Relaxed point defects in Sr2LiCu3Se4 (P21/m)

Each is one defect in a periodic cell, named by the atoms that it adds and removes. Nearby atoms may have rearranged, and its site needn't be the most stable one. Unless it was free, the lattice is the bulk crystal's, which may come from another functional.

One interstitial H atom (Cu18HLi6Se24Sr12, charge +1), loosely relaxed in r2SCAN+rVV10:
61
Lattice="-9.5796 0 -0.0336 0.0181 0 -10.4825 0 -12.1796 0" pbc="T T T"
Se -6.406 -11.153 -10.314
Se -6.426 -7.082 -10.192
Se -6.428 -3.041 -10.191
Cu -8.875 -11.169 -10.062
Cu -8.89 -7.073 -10.036
Cu -8.893 -3.081 -10.037
Cu -5.289 -9.127 -9.535
Cu -5.263 -5.057 -9.524
Cu -5.294 -0.993 -9.519
Se -9.362 -9.149 -8.644
Se -9.382 -5.078 -8.649
Se -9.368 -1.006 -8.642
Sr -2.398 -11.169 -8.513
Sr -2.385 -7.094 -8.536
Sr -2.385 -3.076 -8.537
Sr -7.075 -11.162 -7.272
Se -4.561 -9.142 -7.169
Sr -7.084 -7.103 -7.233
Se -4.557 -5.074 -7.16
Sr -7.084 -3.044 -7.231
Se -4.558 -1.008 -7.165
Li -0.482 -9.148 -6.211
Li -0.464 -5.076 -6.22
Li -0.483 -1.005 -6.21
Cu -4.121 -11.16 -5.676
Cu -4.102 -7.094 -5.712
Cu -4.103 -3.055 -5.707
Se -1.693 -11.166 -5.451
Se -1.669 -7.097 -5.515
Se -1.67 -3.056 -5.515
Se -7.894 -9.162 -4.993
Se -7.886 -5.075 -5.014
Se -7.895 -0.987 -4.995
Cu -5.469 -9.117 -4.871
Cu -5.47 -1.026 -4.869
Cu -5.463 -5.075 -4.85
Li -9.129 -11.164 -4.273
Li -9.077 -7.11 -4.308
Li -9.077 -3.038 -4.307
Se -5.022 -11.163 -3.376
Se -5 -7.087 -3.381
Se -5.003 -3.06 -3.38
Sr -2.53 -9.047 -3.329
Sr -2.463 -5.076 -3.286
Sr -2.531 -1.105 -3.327
Sr -7.097 -9.055 -1.983
Sr -7.162 -5.068 -1.965
Sr -7.101 -1.076 -1.983
Se -0.158 -7.11 -1.872
Se -0.162 -3.038 -1.871
H -2.032 -11.168 -1.691
Se -0.418 -11.166 -1.748
Cu -3.93 -11.173 -1.182
Cu -4.287 -7.089 -1.012
Cu -4.289 -3.094 -1.012
Cu -0.628 -5.077 -0.481
Cu -0.631 -9.035 -0.406
Cu -0.639 -1.117 -0.399
Se -3.121 -9.099 -0.303
Se -3.104 -5.088 -0.323
Se -3.13 -1.073 -0.3

One interstitial H atom (Cu18HLi6Se24Sr12, charge -1), loosely relaxed in r2SCAN+rVV10:
61
Lattice="-9.5796 0 -0.0336 0.0181 0 -10.4825 0 -12.1796 0" pbc="T T T"
Se -6.416 -11.125 -10.22
Se -6.44 -7.091 -10.192
Se -6.42 -3.055 -10.213
Cu -8.911 -11.202 -10.03
Cu -8.922 -7.102 -10.021
Cu -8.917 -3.002 -10.029
Cu -5.27 -9.106 -9.527
Cu -5.272 -5.066 -9.517
Cu -5.79 -1.002 -9.05
Se -0.043 -1.013 -8.661
Sr -2.434 -11.194 -8.565
Se -9.381 -9.127 -8.628
Se -9.381 -5.077 -8.625
Sr -2.428 -3.026 -8.565
Sr -2.383 -7.11 -8.537
H -7.015 -1.014 -8.016
Sr -7.102 -11.156 -7.223
Se -4.547 -9.121 -7.152
Sr -7.063 -7.1 -7.23
Sr -7.1 -3.045 -7.224
Se -4.546 -5.085 -7.15
Se -4.28 -1.018 -7.069
Li -0.454 -9.119 -6.199
Li -0.455 -5.088 -6.197
Li -0.462 -1.015 -6.218
Cu -4.062 -11.133 -5.663
Cu -4.093 -7.102 -5.676
Cu -4.06 -3.072 -5.658
Se -1.62 -11.132 -5.469
Se -1.662 -7.104 -5.471
Se -1.619 -3.076 -5.465
Se -7.865 -9.104 -4.992
Se -7.863 -5.099 -4.995
Se -7.849 -1.013 -4.98
Cu -5.417 -1.014 -4.901
Cu -5.432 -9.12 -4.819
Cu -5.43 -5.084 -4.816
Li -9.033 -11.158 -4.28
Li -9.071 -7.101 -4.268
Li -9.033 -3.047 -4.278
Se -4.989 -11.147 -3.371
Se -4.985 -3.059 -3.366
Sr -2.455 -9.148 -3.251
Se -4.967 -7.105 -3.337
Sr -2.477 -1.016 -3.283
Sr -2.457 -5.06 -3.246
Sr -7.15 -9.125 -1.954
Sr -7.152 -5.066 -1.957
Se -0.148 -11.148 -1.863
Se -0.155 -3.056 -1.862
Sr -7.115 -1.009 -1.937
Se -0.163 -7.102 -1.844
Cu -4.261 -11.15 -1.026
Cu -4.265 -7.122 -0.955
Cu -4.265 -3.086 -1.013
Cu -0.741 -1.013 -0.529
Cu -0.608 -9.147 -0.446
Cu -0.612 -5.058 -0.442
Se -3.194 -1.026 -0.356
Se -3.094 -9.138 -0.295
Se -3.098 -5.095 -0.291

One interstitial H atom (Cu18HLi6Se24Sr12, atomic moments summing to 0.8 μB), loosely relaxed in r2SCAN+rVV10:
61
Lattice="-9.5796 0 -0.0336 0.0181 0 -10.4825 0 -12.1796 0" pbc="T T T"
Se -6.443 -11.097 -10.242
Se -6.442 -7.091 -10.191
Se -6.451 -3.087 -10.239
Cu -8.922 -11.177 -10.036
Cu -8.918 -7.103 -10.025
Cu -8.93 -3.031 -10.033
Cu -5.269 -9.101 -9.517
Cu -5.272 -5.073 -9.511
Cu -5.519 -1.007 -9.236
Se -9.496 -1.014 -8.664
Se -9.373 -9.133 -8.627
Se -9.375 -5.076 -8.625
Sr -2.38 -11.158 -8.52
Sr -2.379 -7.112 -8.526
Sr -2.379 -3.061 -8.517
H -6.807 -1.014 -8.361
Sr -7.077 -11.154 -7.24
Sr -7.069 -7.1 -7.233
Sr -7.079 -3.046 -7.24
Se -4.549 -9.132 -7.143
Se -4.55 -5.074 -7.141
Se -4.338 -1.015 -7.052
Li -0.462 -9.128 -6.192
Li -0.464 -5.079 -6.19
Li -0.48 -1.015 -6.197
Cu -4.095 -7.103 -5.671
Cu -4.069 -11.128 -5.637
Cu -4.07 -3.078 -5.633
Se -1.64 -11.149 -5.45
Se -1.667 -7.103 -5.476
Se -1.641 -3.059 -5.448
Se -7.871 -9.125 -4.999
Se -7.871 -5.077 -4.999
Se -7.852 -1.012 -5.025
Cu -5.429 -1.015 -4.858
Cu -5.442 -9.119 -4.816
Cu -5.443 -5.086 -4.814
Li -9.051 -11.168 -4.273
Li -9.074 -7.101 -4.281
Li -9.052 -3.035 -4.271
Se -5.007 -11.156 -3.352
Se -4.988 -7.103 -3.338
Se -5.005 -3.05 -3.346
Sr -2.464 -9.13 -3.248
Sr -2.466 -5.078 -3.245
Sr -2.496 -1.016 -3.23
Sr -7.17 -9.1 -1.966
Sr -7.171 -5.093 -1.966
Sr -7.165 -1.007 -1.963
Se -0.198 -11.175 -1.843
Se -0.17 -7.101 -1.847
Se -0.203 -3.028 -1.842
Cu -4.272 -11.133 -1.012
Cu -4.271 -7.12 -0.962
Cu -4.277 -3.097 -0.996
Cu -0.62 -9.135 -0.445
Cu -0.624 -5.07 -0.443
Cu -0.748 -1.013 -0.445
Se -3.101 -9.137 -0.288
Se -3.104 -5.093 -0.286
Se -3.269 -1.023 -0.233
